Relaxed structures from a DFT study of these cases:
- Fe on Ga's site with added H near the interface of amorphous SiO2 on amorphous InGaZnO4 (model 2)
- Fe on Ga's site near the interface of amorphous SiO2 on amorphous InGaZnO4 (model 2)

They can include metastable forms and reference structures, such as a clean host or a free molecule. Learned potentials proposed many of the starting structures, and made any amorphous part.

A periodic cell (FeGa19HIn20O150Si35Zn20, net moment 4 μB), relaxed in r2SCAN:
246
Lattice="11 0 0 0 11 0 0 0 26.7144" pbc="T T T"
In 8.268 5.707 0.062
O 1.297 6.975 0.073
O 3.529 9.115 0.144
In 10.972 9.1 0.092
Zn 8.942 1.131 0.235
O 6.94 1.383 0.174
Zn 10.638 3.424 0.596
O 7.196 3.899 0.559
O 6.63 6.885 0.722
O 6.807 9.473 0.898
O 9.723 10.566 1.013
Zn 5.896 0.142 1.132
Ga 2.519 10.568 1.122
Zn 2.748 7.678 1.266
O 9.824 7.824 1.32
Zn 2.268 2.629 1.74
Zn 10.989 6.285 1.66
O 4.182 0.052 1.849
O 9.455 2.38 1.774
O 3.896 6.286 1.761
O 1.473 9.158 1.812
O 0.895 4.167 1.947
O 1.557 0.893 2.119
O 9.087 5.362 2.057
In 8.524 9.233 2.253
Zn 10.48 0.768 2.498
In 5.698 6.7 2.625
In 7.893 3.462 2.659
O 3.385 3.38 3.055
O 1.211 6.765 3.122
In 2.79 5.349 3.3
O 6.545 2.03 3.353
O 7.481 7.704 3.369
Ga 4.491 10.243 3.526
O 8.89 10.842 3.56
O 6.771 5.124 3.651
Ga 8.532 6.086 3.719
Ga 1.529 8.537 3.652
O 3.452 8.73 3.723
O 6.309 10.229 3.726
In 0.111 3.644 3.842
Zn 4.754 2.429 3.99
Zn 1.867 0.775 4.195
O 0.168 1.655 4.274
O 9.188 4.109 4.41
O 3.78 0.654 4.485
Ga 7.301 0.709 4.452
O 4.412 6.283 4.462
O 0.841 9.985 4.609
Zn 6.869 8.764 5.081
Zn 10.026 0.119 5.191
O 1.571 4.657 5.159
O 9.418 6.765 5.211
Ga 5.769 5.227 5.367
Ga 3.704 7.764 5.514
O 8.6 1.415 5.645
O 4.667 3.664 5.641
O 1.765 7.778 5.603
O 6.615 6.895 5.98
O 4.982 9.097 5.958
O 8.268 9.656 6.141
O 6.143 0.991 6.186
Ga 2.837 3.638 6.18
In 0.315 6.298 6.231
O 2.478 1.82 6.431
In 4.238 0.134 6.519
In 9.097 3.261 6.487
O 7.155 4.465 6.513
Ga 1.05 9.482 6.478
Ga 8.227 6.16 6.637
O 10.978 10.995 6.934
Zn 6.139 2.758 7.13
O 4.011 6.727 7.08
Zn 7.807 0.415 7.303
O 9.709 5.215 7.324
O 2.637 9.919 7.28
Ga 0.942 1.45 7.467
O 10.931 2.965 7.518
Zn 5.66 7.762 7.493
O 10.841 8.348 7.493
Ga 9.024 8.879 7.606
O 2.821 4.166 7.927
O 8.007 2.295 8.132
O 8.173 7.302 8.167
O 1.11 6.14 8.288
H 6.991 4.79 8.36
Ga 2.992 5.999 8.397
O 4.404 0.587 8.598
Zn 3.338 2.495 8.815
Zn 0.094 4.476 8.77
O 8.304 10.1 8.828
O 5.384 3.008 8.869
O 5.411 8.746 9.052
O 1.685 1.427 9.173
In 3.531 9.719 9.18
O 7.012 5.126 9.277
Ga 0.629 7.85 9.264
O 2.544 7.845 9.622
Ga 8.642 6.146 9.68
Ga 8.525 2.736 9.83
O 4.089 5.801 9.892
Fe 5.356 4.432 10.148
O 0.416 9.587 10.105
Zn 9.748 10.573 10.063
O 9.865 1.512 10.227
O 9.428 4.396 10.175
O 10.225 7.099 10.173
In 5.253 1.326 10.389
In 6.931 8.952 10.401
Ga 0.602 1.995 10.522
O 3.88 2.968 10.79
O 0.981 3.826 10.798
O 7.263 2.213 11.118
O 7.823 7.089 11.103
O 3.48 10.669 11.073
Ga 3.645 7.152 11.175
O 6.057 10.666 11.375
O 8.657 9.744 11.569
Ga 2.648 3.982 11.653
In 1.553 10.152 11.747
Zn 10.474 4.694 11.913
O 5.284 7.925 11.882
O 5.746 4.756 11.974
O 0.905 1.144 12.104
In 9.629 7.947 12.178
O 2.88 5.749 12.257
O 2.7 8.333 12.346
In 7.623 0.457 12.455
Zn 6.876 3.419 12.76
O 10.755 6.33 12.812
In 6.673 6.451 12.772
In 4.368 9.714 12.795
Zn 1.427 7.082 13.208
O 0.285 9.088 13.31
O 2.597 3.424 13.404
O 6.192 1.832 13.537
O 8.096 4.76 13.532
O 10.344 3.485 13.616
O 8.146 7.612 13.806
O 2.413 10.56 13.818
O 9.002 0.767 13.852
In 0.951 2.116 13.903
In 3.498 5.1 14.223
O 5.57 10.483 14.262
O 5.274 6.269 14.434
Si 1.121 9.879 14.489
Si 9.176 4.111 14.584
Si 5.601 1.001 14.806
O 0.161 0.092 15.027
Si 9.52 0.012 15.149
O 2.185 6.516 15.075
O 4.147 1.575 15.253
Si 8.164 8.131 15.339
O 8.95 9.527 15.327
O 8.281 3.046 15.429
O 1.629 2.529 15.74
Si 5.296 7.274 15.734
O 4.022 8.273 15.657
O 9.856 5.013 15.772
O 6.609 8.171 15.819
O 1.431 8.929 15.754
O 6.583 1.174 16.1
Si 3.154 2.462 16.145
Si 2.514 7.778 16.054
O 3.873 4.028 16.152
O 9.179 0.809 16.505
Si 7.98 1.884 16.507
O 8.886 7.254 16.472
O 5.096 6.258 16.986
Si 9.392 5.857 17.079
Si 4.646 4.775 17.429
O 2.517 7.503 17.634
O 3.155 1.997 17.68
O 5.912 3.908 17.847
O 8.217 5.114 17.913
O 7.992 2.465 18.012
O 10.546 6.189 18.167
O 0.731 0.807 18.41
Si 7.39 3.866 18.514
O 3.633 4.839 18.661
Si 2.003 1.797 18.786
Si 2.561 7.922 19.194
O 1.374 3.203 19.274
O 9.857 9.791 19.263
O 2.969 9.465 19.434
Si 10.841 0.072 19.565
Si 10.841 6.559 19.723
O 1.122 7.535 19.798
O 2.88 1.097 19.96
O 3.643 7.057 20.011
O 7.337 3.876 20.123
Si 3.78 5.463 20.157
O 9.906 1.149 20.361
O 9.679 7.44 20.447
O 0.095 5.158 20.519
Si 2.548 10.616 20.506
Si 9.286 9.004 20.611
O 0.951 10.527 20.628
Si 1.234 4.008 20.67
O 5.226 5.236 20.766
O 2.626 4.764 21.037
O 7.696 9.053 20.979
Si 6.476 4.442 21.375
Si 9.376 0.602 21.802
O 0.968 2.889 21.808
O 9.816 9.994 21.844
O 7.754 0.536 21.917
O 3.205 10.482 21.945
O 7.354 5.472 22.222
Si 7.24 10.003 22.244
O 5.878 3.24 22.275
O 5.651 9.84 22.337
O 10.009 1.541 22.95
Si 4.394 10.586 23.007
Si 0.437 2.276 23.195
O 4.884 1.073 23.386
O 9.611 4.984 23.427
O 8.804 7.391 23.376
Si 8.242 5.869 23.507
Si 5.311 2.602 23.627
O 7.848 9.723 23.732
O 1.351 1.206 24.024
O 3.944 3.316 24.196
O 0.458 3.481 24.263
O 3.832 9.874 24.334
O 0.915 6.007 24.389
Si 8.861 8.642 24.404
Si 10.749 4.889 24.541
O 6.447 2.784 24.782
O 7.489 5.602 24.881
O 3.156 7.339 24.929
O 10.304 9.14 24.86
O 5.564 8.335 25.442
Si 3.982 8.669 25.381
Si 2.048 6.305 25.505
Si 1.16 1.24 25.65
Si 3.449 3.45 25.726
O 8.142 8.136 25.8
O 2.773 4.896 25.948
O 10.174 4.9 26.085
O 10.726 1.787 26.168
O 2.335 2.323 26.253
O 1.493 10.781 26.264
Si 6.336 2.841 26.404
Si 6.714 8.247 26.55
O 4.727 3.094 26.695

A periodic cell (FeGa19HIn20O150Si35Zn20, charge +1, net moment 3 μB), relaxed in r2SCAN:
246
Lattice="11 0 0 0 11 0 0 0 26.7144" pbc="T T T"
In 8.262 5.696 0.05
O 1.297 6.969 0.098
In 10.971 9.126 0.118
O 6.957 1.389 0.188
O 3.551 9.128 0.158
Zn 8.961 1.159 0.253
Zn 10.657 3.447 0.599
O 7.213 3.892 0.578
O 6.624 6.866 0.738
O 6.801 9.455 0.904
Zn 5.87 0.115 1.038
O 9.718 10.59 1.037
Ga 2.532 10.576 1.139
Zn 2.765 7.686 1.256
O 9.846 7.872 1.384
Zn 2.296 2.621 1.726
Zn 10.996 6.323 1.672
O 9.497 2.407 1.813
O 3.895 6.287 1.778
O 1.499 9.161 1.831
O 4.203 0.063 1.853
O 0.923 4.177 1.96
O 9.107 5.381 2.054
O 1.582 0.897 2.152
In 8.509 9.255 2.271
Zn 10.508 0.758 2.512
In 5.694 6.695 2.637
In 7.902 3.466 2.668
O 3.381 3.374 3.068
O 1.216 6.775 3.154
In 2.777 5.343 3.297
O 6.571 2.042 3.395
O 7.468 7.707 3.372
Ga 4.519 10.242 3.521
O 6.781 5.128 3.646
O 8.909 10.841 3.584
Ga 8.535 6.107 3.701
Ga 1.579 8.543 3.663
O 3.498 8.72 3.74
In 0.091 3.61 3.8
O 6.331 10.214 3.765
Zn 4.765 2.42 3.983
Zn 1.898 0.793 4.252
O 0.174 1.644 4.291
O 9.203 4.102 4.407
O 3.825 0.641 4.499
Ga 7.321 0.701 4.468
O 4.41 6.269 4.481
O 0.891 9.976 4.635
O 1.538 4.642 5.12
Zn 6.872 8.752 5.109
Zn 10.041 0.103 5.212
O 9.438 6.767 5.185
Ga 5.774 5.213 5.372
O 4.644 3.668 5.611
Ga 3.734 7.725 5.565
O 1.81 7.765 5.639
O 8.611 1.395 5.673
O 6.628 6.881 5.981
O 4.989 9.065 6.015
Ga 2.815 3.613 6.13
O 6.159 0.979 6.204
In 0.332 6.315 6.233
O 8.279 9.636 6.155
O 2.451 1.79 6.354
In 4.275 0.12 6.543
In 9.105 3.247 6.487
O 7.191 4.461 6.469
Ga 1.082 9.482 6.499
Ga 8.254 6.136 6.613
O 10.995 10.98 6.945
Zn 6.177 2.754 7.1
O 4.049 6.655 7.146
Zn 7.819 0.399 7.333
O 9.762 5.2 7.266
O 2.662 9.958 7.315
Ga 0.957 1.442 7.462
O 10.901 2.919 7.535
Zn 5.692 7.719 7.529
O 10.858 8.34 7.476
Ga 9.041 8.852 7.613
O 2.627 4.111 7.869
O 7.957 2.304 8.133
O 8.192 7.258 8.154
O 1.125 6.176 8.283
H 6.887 4.86 8.382
Ga 2.99 5.888 8.421
O 5.206 3.385 8.59
O 4.488 0.659 8.654
Zn 0.171 4.455 8.738
Zn 3.388 2.502 8.767
O 8.334 10.082 8.829
O 1.738 1.434 9.149
O 5.445 8.765 9.051
In 3.565 9.73 9.201
O 6.96 5.14 9.312
Ga 0.661 7.85 9.273
O 2.595 7.867 9.643
Ga 8.642 6.137 9.699
Ga 8.524 2.729 9.823
Zn 9.796 10.583 10.046
Fe 5.437 4.229 10.122
O 3.726 5.518 10.088
O 0.474 9.607 10.068
O 9.895 1.531 10.176
O 9.422 4.399 10.15
O 10.222 7.13 10.158
In 6.962 8.946 10.408
Ga 0.637 2.032 10.477
In 5.105 1.181 10.636
O 4.016 2.958 10.739
O 1.033 3.869 10.703
O 7.228 2.16 11.065
O 7.822 7.099 11.098
O 3.518 10.681 11.111
Ga 3.586 7.133 11.207
Ga 2.774 4.196 11.451
O 8.707 9.756 11.543
O 6.084 10.564 11.482
In 1.55 10.161 11.762
O 5.759 4.744 11.852
Zn 10.525 4.71 11.87
O 5.237 7.868 11.871
O 0.891 1.145 12.044
In 9.625 7.95 12.189
In 7.673 0.452 12.441
O 2.811 5.85 12.387
O 2.674 8.385 12.358
Zn 6.843 3.397 12.718
In 6.647 6.418 12.748
O 10.75 6.341 12.791
In 4.352 9.634 12.887
O 2.662 3.429 13.181
Zn 1.399 7.113 13.278
O 0.272 9.102 13.324
O 6.139 1.795 13.463
O 8.065 4.735 13.476
O 10.358 3.521 13.559
O 9.032 0.813 13.829
In 1.021 2.186 13.789
O 8.129 7.59 13.775
O 2.384 10.603 13.818
In 3.406 5.044 14.254
O 5.524 10.476 14.319
O 5.253 6.188 14.411
Si 9.175 4.124 14.532
Si 1.106 9.906 14.506
Si 5.568 1.014 14.786
Si 9.508 0.031 15.133
O 0.147 0.102 15.057
O 2.128 6.489 15.128
O 4.115 1.606 15.212
O 8.89 9.555 15.242
Si 8.144 8.137 15.302
O 8.303 3.046 15.381
O 1.646 2.672 15.622
O 4.008 8.229 15.567
O 9.821 5.052 15.718
Si 5.281 7.225 15.687
O 1.444 8.938 15.749
O 6.586 8.134 15.764
O 6.551 1.247 16.063
Si 3.132 2.481 16.124
Si 2.51 7.773 16.057
O 3.87 4.028 16.169
O 8.898 7.301 16.446
O 9.128 0.799 16.493
Si 7.968 1.914 16.479
Si 9.375 5.886 17.043
O 5.077 6.261 16.974
Si 4.635 4.786 17.442
O 3.065 1.958 17.631
O 2.566 7.544 17.639
O 5.895 3.917 17.867
O 8.183 5.152 17.865
O 7.997 2.506 17.979
O 10.523 6.189 18.147
O 0.683 0.802 18.423
Si 7.388 3.897 18.498
O 3.614 4.85 18.667
Si 1.959 1.786 18.785
Si 2.562 7.93 19.208
O 1.353 3.2 19.273
O 9.834 9.785 19.292
O 2.969 9.468 19.471
Si 10.815 0.066 19.592
Si 10.828 6.559 19.703
O 1.106 7.539 19.765
O 2.861 1.101 19.946
O 3.623 7.053 20.04
O 7.353 3.909 20.11
Si 3.765 5.459 20.17
O 9.883 1.139 20.397
O 0.088 5.162 20.505
O 9.67 7.429 20.451
Si 2.538 10.629 20.522
Si 9.274 8.989 20.636
O 0.94 10.535 20.647
Si 1.218 4.006 20.669
O 5.214 5.222 20.772
O 2.614 4.748 21.045
O 7.687 9.034 21.016
Si 6.483 4.451 21.366
Si 9.369 0.585 21.84
O 0.944 2.892 21.814
O 9.809 9.975 21.875
O 7.749 0.519 21.969
O 3.197 10.527 21.965
O 7.354 5.487 22.218
O 5.908 3.242 22.28
Si 7.231 9.985 22.277
O 5.64 9.834 22.361
O 10.013 1.522 22.986
Si 4.391 10.601 23.02
Si 0.435 2.274 23.206
O 4.899 1.08 23.411
O 9.605 4.964 23.436
O 8.831 7.376 23.404
Si 8.242 5.861 23.506
Si 5.332 2.61 23.629
O 7.828 9.691 23.771
O 1.361 1.214 24.043
O 3.965 3.329 24.206
O 0.463 3.479 24.28
O 0.91 6.01 24.406
Si 8.865 8.627 24.429
O 3.833 9.886 24.352
Si 10.748 4.886 24.544
O 6.462 2.79 24.794
O 7.477 5.59 24.878
O 10.297 9.148 24.896
O 3.147 7.349 24.954
Si 3.987 8.675 25.387
Si 2.044 6.305 25.519
O 5.567 8.324 25.451
Si 1.171 1.25 25.663
Si 3.465 3.46 25.731
O 8.155 8.097 25.831
O 2.777 4.899 25.963
O 10.174 4.907 26.094
O 10.743 1.8 26.2
O 2.353 2.329 26.274
O 1.496 10.792 26.29
Si 6.347 2.845 26.411
Si 6.715 8.223 26.558
O 4.74 3.101 26.709

A periodic cell (FeGa19HIn20O150Si35Zn20, charge +1, net moment 1 μB), relaxed in r2SCAN:
246
Lattice="11 0 0 0 11 0 0 0 26.7144" pbc="T T T"
O 4.731 3.1 -0.002
In 8.258 5.686 0.045
O 1.289 6.966 0.092
In 10.963 9.121 0.113
Zn 8.952 1.157 0.248
O 6.948 1.385 0.189
O 3.547 9.123 0.152
Zn 10.658 3.439 0.6
O 7.206 3.888 0.576
O 6.625 6.861 0.732
O 6.795 9.45 0.895
Zn 5.863 0.108 1.038
O 9.71 10.587 1.031
Ga 2.524 10.57 1.132
Zn 2.757 7.683 1.25
O 9.837 7.869 1.381
Zn 2.297 2.613 1.733
Zn 10.986 6.317 1.66
O 4.192 0.061 1.846
O 9.49 2.404 1.809
O 3.889 6.283 1.763
O 1.488 9.156 1.822
O 0.922 4.166 1.964
O 1.572 0.89 2.147
O 9.101 5.377 2.055
In 8.499 9.255 2.263
Zn 10.496 0.757 2.509
In 5.691 6.683 2.625
In 7.9 3.465 2.668
O 3.377 3.371 3.078
O 1.205 6.765 3.139
In 2.771 5.341 3.285
O 6.564 2.049 3.395
O 7.46 7.707 3.365
Ga 4.51 10.243 3.515
O 8.898 10.84 3.58
O 6.782 5.125 3.65
Ga 8.528 6.111 3.699
Ga 1.55 8.536 3.654
O 3.473 8.727 3.731
O 6.323 10.222 3.743
In 0.092 3.611 3.808
Zn 4.763 2.424 3.996
Zn 1.884 0.783 4.236
O 0.17 1.643 4.29
O 9.201 4.096 4.414
O 3.806 0.644 4.489
Ga 7.31 0.706 4.467
O 4.409 6.268 4.456
O 0.862 9.974 4.623
O 1.538 4.643 5.131
Zn 6.871 8.756 5.092
Zn 10.036 0.1 5.205
O 9.426 6.762 5.188
Ga 5.766 5.219 5.37
Ga 3.718 7.744 5.525
O 4.654 3.666 5.635
O 1.782 7.759 5.612
O 8.611 1.392 5.666
O 6.625 6.88 5.972
O 4.992 9.074 5.975
Ga 2.818 3.627 6.147
O 6.155 0.984 6.194
In 0.321 6.305 6.227
O 8.271 9.626 6.159
O 2.451 1.809 6.377
In 4.262 0.11 6.519
In 9.102 3.241 6.488
O 7.163 4.454 6.5
Ga 1.06 9.474 6.489
Ga 8.237 6.128 6.617
O 10.991 10.983 6.943
Zn 6.16 2.755 7.127
O 4.034 6.688 7.085
Zn 7.819 0.392 7.32
O 9.743 5.196 7.264
O 2.65 9.916 7.283
Ga 0.95 1.446 7.465
O 10.918 2.942 7.531
Zn 5.676 7.734 7.503
O 10.841 8.329 7.477
Ga 9.021 8.839 7.623
O 2.759 4.156 7.886
O 7.988 2.29 8.133
O 8.169 7.241 8.164
O 1.115 6.144 8.276
H 6.88 4.809 8.448
Ga 3.002 5.97 8.406
O 4.434 0.584 8.589
Zn 3.346 2.523 8.795
O 5.318 3.073 8.812
Zn 0.109 4.474 8.756
O 8.319 10.073 8.833
O 5.426 8.736 9.049
O 1.714 1.452 9.163
In 3.548 9.709 9.183
Ga 0.641 7.841 9.266
O 6.918 5.108 9.375
O 2.574 7.824 9.6
Ga 8.619 6.143 9.714
Ga 8.513 2.73 9.83
O 4.009 5.683 9.945
O 9.416 4.404 10.142
O 0.449 9.598 10.072
Zn 9.761 10.57 10.074
O 9.871 1.521 10.207
Fe 5.347 4.333 10.155
O 10.21 7.123 10.157
In 5.198 1.296 10.423
In 6.928 8.953 10.423
Ga 0.609 2.015 10.505
O 3.963 3.047 10.783
O 1 3.85 10.759
O 7.218 2.217 11.084
O 7.824 7.103 11.113
O 3.499 10.706 11.059
Ga 3.66 7.132 11.174
O 6.061 10.658 11.381
Ga 2.679 4.062 11.609
O 8.662 9.757 11.569
In 1.561 10.168 11.736
Zn 10.487 4.706 11.901
O 5.284 7.93 11.868
O 5.674 4.791 11.973
O 0.914 1.157 12.078
In 9.624 7.96 12.196
O 2.85 5.797 12.287
O 2.706 8.361 12.304
In 7.605 0.465 12.471
Zn 6.818 3.445 12.729
O 10.764 6.348 12.785
In 6.664 6.443 12.772
In 4.359 9.706 12.809
Zn 1.434 7.105 13.214
O 2.607 3.436 13.341
O 0.295 9.098 13.292
O 6.171 1.848 13.516
O 8.084 4.756 13.488
O 10.342 3.506 13.585
O 9.02 0.79 13.821
O 8.141 7.609 13.802
O 2.419 10.568 13.798
In 0.961 2.147 13.871
In 3.498 5.094 14.223
O 5.581 10.5 14.243
O 5.272 6.274 14.432
Si 1.126 9.893 14.479
Si 9.164 4.123 14.555
Si 5.592 1.019 14.798
O 0.166 0.109 15.004
Si 9.523 0.03 15.125
O 2.188 6.528 15.066
O 4.134 1.58 15.242
Si 8.164 8.145 15.333
O 8.944 9.546 15.283
O 8.277 3.052 15.396
O 4.024 8.284 15.639
O 1.63 2.568 15.705
O 9.83 5.036 15.741
Si 5.296 7.281 15.732
O 1.436 8.941 15.738
O 6.61 8.179 15.812
Si 2.518 7.789 16.048
O 6.58 1.195 16.081
Si 3.145 2.471 16.14
O 3.871 4.033 16.148
O 9.176 0.822 16.48
Si 7.98 1.901 16.488
O 8.901 7.284 16.467
O 5.086 6.268 16.982
Si 9.385 5.873 17.064
Si 4.642 4.783 17.428
O 2.521 7.518 17.626
O 3.127 1.993 17.667
O 5.907 3.913 17.839
O 8.199 5.135 17.89
O 8 2.486 17.99
O 10.538 6.181 18.159
O 0.717 0.807 18.419
Si 7.388 3.881 18.5
O 3.628 4.84 18.659
Si 1.991 1.794 18.791
Si 2.558 7.924 19.191
O 1.367 3.2 19.282
O 9.851 9.791 19.279
O 2.964 9.466 19.441
Si 10.835 0.072 19.581
Si 10.836 6.556 19.715
O 1.117 7.531 19.785
O 2.879 1.096 19.957
O 3.639 7.057 20.007
O 7.336 3.884 20.11
Si 3.774 5.464 20.156
O 9.901 1.145 20.385
O 9.676 7.434 20.448
O 0.089 5.158 20.519
Si 2.547 10.618 20.51
Si 9.286 8.997 20.623
O 0.95 10.532 20.641
Si 1.23 4.011 20.674
O 5.22 5.232 20.768
O 2.622 4.766 21.039
O 7.697 9.044 21.001
Si 6.477 4.444 21.365
Si 9.381 0.59 21.827
O 0.967 2.898 21.823
O 9.818 9.981 21.865
O 7.761 0.525 21.959
O 3.206 10.491 21.951
O 7.359 5.474 22.212
O 5.89 3.245 22.282
Si 7.243 9.991 22.265
O 5.653 9.837 22.356
O 10.022 1.527 22.976
Si 4.395 10.59 23.01
Si 0.444 2.275 23.205
O 4.885 1.077 23.398
O 9.603 4.953 23.439
O 8.829 7.368 23.398
Si 8.241 5.852 23.503
Si 5.317 2.605 23.628
O 7.84 9.691 23.759
O 1.363 1.21 24.044
O 3.952 3.321 24.208
O 0.465 3.475 24.287
O 3.837 9.88 24.345
O 0.905 6.007 24.402
Si 8.866 8.621 24.42
Si 10.747 4.881 24.546
O 6.448 2.781 24.793
O 7.474 5.584 24.873
O 3.141 7.344 24.95
O 10.299 9.137 24.889
O 5.563 8.312 25.445
Si 3.984 8.669 25.382
Si 2.038 6.302 25.515
Si 1.166 1.246 25.663
Si 3.455 3.456 25.734
O 8.152 8.096 25.822
O 2.768 4.896 25.963
O 10.174 4.904 26.097
O 10.736 1.795 26.197
O 2.345 2.324 26.28
O 1.489 10.786 26.286
Si 6.337 2.84 26.411
Si 6.713 8.217 26.549

A periodic cell (FeGa19HIn20O150Si35Zn20, charge +3, net moment 1 μB), relaxed in r2SCAN:
246
Lattice="11 0 0 0 11 0 0 0 26.7144" pbc="T T T"
In 8.344 5.707 0.04
In 0.014 9.026 0.089
Zn 8.985 1.205 0.223
O 6.955 1.429 0.188
O 3.532 9.066 0.158
Zn 10.725 3.522 0.596
O 7.219 3.916 0.561
O 6.717 6.872 0.757
Zn 5.841 0.107 0.898
O 6.768 9.44 0.932
Ga 2.554 10.516 1.087
O 9.683 10.59 1.058
Zn 2.678 7.565 1.226
O 9.775 7.884 1.374
Zn 2.346 2.579 1.653
O 3.95 6.231 1.7
O 4.218 0.063 1.82
O 9.55 2.419 1.817
O 1.456 9.188 1.83
O 1.008 4.101 2.004
O 1.598 0.868 2.128
O 9.067 5.349 2.087
Zn 10.718 6.535 2.324
In 8.447 9.212 2.292
Zn 10.574 0.767 2.448
In 7.896 3.449 2.599
In 5.72 6.649 2.585
O 3.428 3.289 3.031
O 1.48 6.834 2.97
In 2.824 5.245 3.183
O 6.599 2.06 3.456
O 7.454 7.657 3.473
Ga 4.578 10.274 3.48
O 9.03 10.846 3.54
Ga 1.624 8.587 3.636
O 6.763 5.085 3.666
O 3.535 8.773 3.729
In 0.074 3.608 3.78
Ga 8.5 6.004 3.824
O 6.396 10.217 3.781
Zn 4.785 2.42 4.007
Zn 1.942 0.782 4.134
O 0.228 1.643 4.305
O 9.164 4.035 4.41
O 4.435 6.264 4.421
O 3.841 0.633 4.516
Ga 7.301 0.709 4.5
O 10.062 6.736 4.453
O 0.907 10.008 4.636
O 1.533 4.63 5.119
Zn 6.876 8.69 5.124
Zn 10.13 0.088 5.167
Ga 5.729 5.175 5.34
Ga 3.723 7.721 5.446
O 4.575 3.668 5.624
O 1.806 7.795 5.577
O 8.657 1.285 5.672
O 5.004 9.05 5.984
In 0.253 6.334 6.137
O 6.655 6.78 6.125
O 8.299 9.553 6.144
Ga 2.78 3.651 6.159
O 6.172 0.937 6.261
In 9.092 3.246 6.42
O 7.083 4.275 6.411
O 2.537 1.818 6.536
Ga 1.125 9.456 6.484
In 4.251 0.118 6.555
O 0.011 10.962 6.925
O 4.009 6.659 7.031
O 9.574 5.288 7.101
Zn 6.154 2.708 7.158
Ga 7.8 5.823 7.23
Zn 7.859 0.353 7.339
O 2.681 9.923 7.365
Ga 0.937 1.429 7.462
O 10.898 2.943 7.476
Zn 5.557 7.797 7.464
O 10.875 8.322 7.463
Ga 9.07 8.794 7.597
O 2.59 4.152 7.95
O 7.994 2.283 8.079
O 1.12 6.191 8.214
Ga 3.037 5.989 8.402
O 8.221 7.297 8.377
O 5.133 3.434 8.585
Zn 0.563 4.348 8.615
O 4.431 0.662 8.708
Zn 3.331 2.434 8.724
O 8.42 10.062 8.819
O 5.448 8.672 9.102
O 1.615 1.461 9.198
O 6.83 5.344 9.22
H 6.316 6.162 9.322
Ga 0.69 7.842 9.255
In 3.6 9.7 9.252
O 2.642 7.763 9.608
Ga 8.411 2.775 9.788
Ga 8.794 6.176 9.848
O 4.18 5.673 9.876
O 0.519 9.627 10.029
Fe 5.45 4.21 10.104
Zn 9.79 10.579 10.145
O 9.285 4.406 10.231
O 9.712 1.554 10.328
O 10.357 7.115 10.281
In 7.097 8.964 10.292
Ga 0.489 1.995 10.532
In 5.073 1.193 10.694
O 6.735 2.748 10.665
O 4.002 3.032 10.716
O 0.979 3.828 10.714
Ga 3.711 7.057 11.177
O 7.852 7.11 11.153
O 3.614 10.586 11.219
O 6.381 10.735 11.172
Ga 2.668 3.988 11.566
O 8.764 9.665 11.618
In 1.572 10.127 11.749
O 5.707 4.812 11.824
Zn 10.447 4.651 11.893
O 5.252 7.898 11.975
O 0.911 1.115 12.075
O 2.894 5.702 12.25
In 9.675 7.898 12.297
O 2.624 8.245 12.298
Zn 6.837 3.421 12.644
In 6.678 6.425 12.772
In 7.519 10.964 12.816
O 10.746 6.24 12.877
In 4.216 9.444 13.094
Zn 1.441 6.951 13.201
O 2.611 3.338 13.28
O 0.258 9.103 13.274
O 6.133 1.817 13.363
O 8.066 4.723 13.437
O 10.323 3.472 13.58
O 8.138 7.592 13.833
O 8.999 0.77 13.857
In 0.922 2.117 13.873
O 2.411 10.468 13.85
O 5.698 10.505 14.123
In 3.474 4.977 14.236
O 5.277 6.151 14.395
Si 9.152 4.128 14.539
Si 1.076 9.823 14.499
Si 5.601 1.054 14.72
O 0.155 0.056 15.045
O 2.183 6.413 15.075
Si 9.514 0.025 15.181
O 4.123 1.507 15.179
O 8.842 9.568 15.283
O 8.275 3.065 15.39
Si 8.127 8.128 15.367
O 3.99 8.218 15.437
O 1.651 2.537 15.674
O 9.797 5.083 15.693
Si 5.266 7.197 15.665
O 1.376 8.815 15.708
O 6.548 8.137 15.766
O 6.593 1.218 15.985
Si 2.506 7.711 16.016
Si 3.154 2.393 16.135
O 3.897 3.945 16.137
O 9.17 0.84 16.512
Si 7.975 1.923 16.489
O 8.869 7.304 16.508
O 5.007 6.236 16.927
Si 9.375 5.873 17.061
Si 4.615 4.748 17.43
O 3.135 1.894 17.645
O 2.628 7.554 17.592
O 5.899 3.929 17.864
O 8.192 5.118 17.858
O 7.953 2.48 17.99
O 10.544 6.164 18.13
O 0.732 0.76 18.408
Si 7.383 3.889 18.521
O 3.585 4.826 18.635
Si 2.001 1.744 18.796
Si 2.59 7.923 19.181
O 1.394 3.167 19.251
O 9.848 9.764 19.267
O 3.002 9.454 19.461
Si 10.843 0.034 19.576
Si 10.852 6.543 19.692
O 1.125 7.53 19.702
O 2.885 1.069 19.972
O 3.638 7.029 20
O 7.383 3.916 20.125
Si 3.773 5.438 20.144
O 9.92 1.123 20.366
O 9.695 7.413 20.437
O 0.123 5.143 20.477
Si 2.553 10.592 20.538
Si 1.246 3.979 20.648
Si 9.284 8.973 20.618
O 0.956 10.486 20.631
O 5.24 5.215 20.699
O 2.641 4.721 21.032
O 7.693 9.021 20.989
Si 6.494 4.479 21.366
Si 9.383 0.578 21.805
O 0.963 2.865 21.788
O 7.761 0.522 21.911
O 9.813 9.964 21.854
O 3.173 10.478 21.998
O 7.332 5.54 22.223
Si 7.226 9.998 22.227
O 5.905 3.28 22.273
O 5.634 9.869 22.317
O 10.022 1.508 22.96
Si 4.396 10.619 23.017
Si 0.442 2.262 23.18
O 4.87 1.119 23.369
O 9.589 4.966 23.404
O 8.867 7.402 23.416
Si 8.249 5.891 23.502
Si 5.31 2.641 23.61
O 7.804 9.71 23.734
O 1.364 1.212 24.037
O 3.952 3.374 24.188
O 0.458 3.473 24.246
O 0.904 6.018 24.302
Si 8.85 8.677 24.409
O 3.909 9.938 24.398
Si 10.754 4.888 24.491
O 6.443 2.806 24.779
O 3.182 7.368 24.825
O 7.503 5.635 24.889
O 10.262 9.256 24.907
Si 2.03 6.379 25.402
Si 3.996 8.666 25.37
O 5.57 8.29 25.473
Si 1.179 1.261 25.652
Si 3.446 3.531 25.707
O 8.167 8.162 25.826
O 2.731 4.963 25.926
O 10.203 4.904 26.05
O 10.761 1.82 26.222
O 2.355 2.365 26.261
O 1.5 10.802 26.282
Si 6.331 2.886 26.389
O 1.284 7.149 26.627
Si 6.731 8.216 26.555
O 4.727 3.171 26.692
